Relaxed surfaces of WSi2 (I4/mmm)

Miller indices refer to the conventional cell with roughly a = 3.2 Å, c = 7.8 Å. A slab's termination, or an adsorbate's site, needn't be the most stable one. Unless it was free, the lattice is the bulk crystal's, which may come from another functional.

A (110) slab (8 Si and 4 W atoms), relaxed in r2SCAN:
12
Lattice="4.5145 0 0 -2.2296 3.9255 0 0 0 21.5531" pbc="T T F"
Si 2.224 1.333 7.321
Si 0.06 2.593 7.321
W 0 0 7.497
Si 3.394 0.652 9.629
Si -1.109 3.273 9.629
W 1.142 1.963 9.657
W 0 0 11.896
Si 2.263 1.31 11.925
Si 0.022 2.615 11.925
W 1.142 1.963 14.056
Si 3.433 0.63 14.232
Si -1.148 3.296 14.232

A (110) slab with H added as an adsorbate (1 H, 24 Si and 12 W atoms), relaxed in r2SCAN with the first 18 atoms held:
37
Lattice="-6.7442 3.9255 0 -0.0553 -7.8511 0 0 0 21.5531" pbc="T T F"
Si -4.575 -2.593 6.071
Si -0.06 -2.593 6.071
Si -6.739 -1.333 6.071
Si -2.224 -1.333 6.071
Si -2.29 1.333 6.071
Si -4.454 2.593 6.071
W -2.285 -3.926 6.247
W -4.515 0 6.247
W 0 0 6.247
Si -1.164 -4.578 8.379
Si -3.406 -3.273 8.379
W -5.657 -1.963 8.407
W -1.142 -1.963 8.407
Si -3.394 -0.652 8.379
Si -5.635 0.652 8.379
Si -1.121 0.652 8.379
W -3.372 1.963 8.407
Si -5.623 3.273 8.379
W 0 0 10.638
W -2.289 -3.933 10.652
Si -4.537 -2.613 10.677
Si -0.023 -2.616 10.677
Si -6.776 -1.31 10.677
Si -2.263 -1.312 10.677
W -4.51 0.007 10.652
Si -2.242 1.305 10.689
Si -4.502 2.621 10.689
W -5.658 -1.964 12.81
W -1.142 -1.962 12.809
W -3.372 1.963 12.878
Si -1.194 -4.542 12.99
Si -3.359 -3.281 12.99
Si -3.44 -0.645 12.989
Si -5.605 0.615 12.99
Si -1.082 0.629 12.979
Si -5.662 3.295 12.979
H -3.372 1.956 14.624

A (110) slab with Cl added as an adsorbate (1 Cl, 24 Si and 12 W atoms), relaxed in r2SCAN with the first 18 atoms held:
37
Lattice="-6.7442 3.9255 0 -0.0553 -7.8511 0 0 0 21.5531" pbc="T T F"
Si -4.575 -2.593 6.071
Si -0.06 -2.593 6.071
Si -6.739 -1.333 6.071
Si -2.224 -1.333 6.071
Si -2.29 1.333 6.071
Si -4.454 2.593 6.071
W -2.285 -3.926 6.247
W -4.515 0 6.247
W 0 0 6.247
Si -1.164 -4.578 8.379
Si -3.406 -3.273 8.379
W -5.657 -1.963 8.407
W -1.142 -1.963 8.407
Si -3.394 -0.652 8.379
Si -5.635 0.652 8.379
Si -1.121 0.652 8.379
W -3.372 1.963 8.407
Si -5.623 3.273 8.379
W -2.286 -3.925 10.645
W -6.792 -3.909 10.657
Si -4.543 -2.611 10.705
Si -0.026 -2.612 10.662
Si -6.773 -1.313 10.704
Si -2.262 -1.311 10.661
W -4.525 -0.015 10.657
Si -2.256 1.313 10.662
Si -4.492 2.614 10.661
W -3.429 -5.886 12.793
W -1.145 -1.962 12.793
Si -1.218 -4.546 12.949
Si -3.354 -3.303 12.95
W -5.659 -1.961 12.994
Si -3.391 -0.595 12.952
Si -1.127 0.598 12.953
Si -5.591 0.685 12.952
Si -5.672 3.243 12.952
Cl -5.657 -1.962 15.353

A (110) slab (24 Si and 12 W atoms), relaxed in HSE06+D4 with the first 18 atoms held:
36
Lattice="-6.7442 3.9255 0 -0.0553 -7.8511 0 0 0 21.5531" pbc="T T F"
Si -4.575 -2.593 6.071
Si -0.06 -2.593 6.071
Si -6.739 -1.333 6.071
Si -2.224 -1.333 6.071
Si -2.29 1.333 6.071
Si -4.454 2.593 6.071
W -2.285 -3.926 6.247
W -4.515 0 6.247
W 0 0 6.247
Si -1.164 -4.578 8.379
Si -3.406 -3.273 8.379
W -5.657 -1.963 8.407
W -1.142 -1.963 8.407
Si -3.394 -0.652 8.379
Si -5.635 0.652 8.379
Si -1.121 0.652 8.379
W -3.372 1.963 8.407
Si -5.623 3.273 8.379
W -2.285 -3.926 10.614
Si -4.539 -2.614 10.644
Si -0.024 -2.614 10.644
Si -6.775 -1.312 10.644
Si -2.261 -1.312 10.644
W -4.515 0 10.614
W 0 0 10.614
Si -2.254 1.312 10.644
Si -4.49 2.614 10.644
W -5.657 -1.963 12.764
W -1.142 -1.963 12.764
W -3.372 1.963 12.764
Si -1.201 -4.556 12.908
Si -3.369 -3.295 12.908
Si -3.431 -0.631 12.908
Si -5.599 0.631 12.908
Si -1.084 0.631 12.908
Si -5.66 3.295 12.908

A (110) slab with H added as an adsorbate (1 H, 24 Si and 12 W atoms), relaxed in HSE06+D4 with the first 18 atoms held:
37
Lattice="-6.7442 3.9255 0 -0.0553 -7.8511 0 0 0 21.5531" pbc="T T F"
Si -4.575 -2.593 6.071
Si -0.06 -2.593 6.071
Si -6.739 -1.333 6.071
Si -2.224 -1.333 6.071
Si -2.29 1.333 6.071
Si -4.454 2.593 6.071
W -2.285 -3.926 6.247
W -4.515 0 6.247
W 0 0 6.247
Si -1.164 -4.578 8.379
Si -3.406 -3.273 8.379
W -5.657 -1.963 8.407
W -1.142 -1.963 8.407
Si -3.394 -0.652 8.379
Si -5.635 0.652 8.379
Si -1.121 0.652 8.379
W -3.372 1.963 8.407
Si -5.623 3.273 8.379
W -2.289 -3.934 10.616
Si -4.539 -2.612 10.644
Si -0.026 -2.614 10.644
Si -6.773 -1.312 10.644
Si -2.26 -1.314 10.644
W -4.51 0.008 10.617
W 0 0 10.603
Si -2.241 1.305 10.656
Si -4.502 2.621 10.657
W -5.658 -1.965 12.763
W -1.14 -1.961 12.763
W -3.371 1.962 12.827
Si -1.191 -4.539 12.916
Si -3.358 -3.278 12.916
Si -3.441 -0.648 12.916
Si -5.607 0.613 12.916
Si -1.084 0.631 12.905
Si -5.658 3.293 12.904
H -3.425 -5.884 14.571

A (110) slab with Cl added as an adsorbate (1 Cl, 24 Si and 12 W atoms), relaxed in HSE06+D4 with the first 18 atoms held:
37
Lattice="-6.7442 3.9255 0 -0.0553 -7.8511 0 0 0 21.5531" pbc="T T F"
Si -4.575 -2.593 6.071
Si -0.06 -2.593 6.071
Si -6.739 -1.333 6.071
Si -2.224 -1.333 6.071
Si -2.29 1.333 6.071
Si -4.454 2.593 6.071
W -2.285 -3.926 6.247
W -4.515 0 6.247
W 0 0 6.247
Si -1.164 -4.578 8.379
Si -3.406 -3.273 8.379
W -5.657 -1.963 8.407
W -1.142 -1.963 8.407
Si -3.394 -0.652 8.379
Si -5.635 0.652 8.379
Si -1.121 0.652 8.379
W -3.372 1.963 8.407
Si -5.623 3.273 8.379
Si -2.314 -6.535 10.632
Si -4.542 -5.238 10.631
W -6.792 -3.91 10.622
W -2.286 -3.925 10.614
Si -0.03 -2.611 10.632
Si -2.259 -1.314 10.631
W -4.525 -0.014 10.622
Si -4.542 -2.612 10.668
Si -6.775 -1.312 10.667
W -1.141 -1.956 12.756
W -3.377 1.958 12.756
Si -1.213 -4.549 12.892
Si -3.359 -3.3 12.892
W -5.659 -1.961 12.918
Si -3.387 -0.599 12.884
Si -1.131 0.601 12.884
Si -5.596 0.687 12.884
Si -5.667 3.241 12.884
Cl -5.657 -1.962 15.263
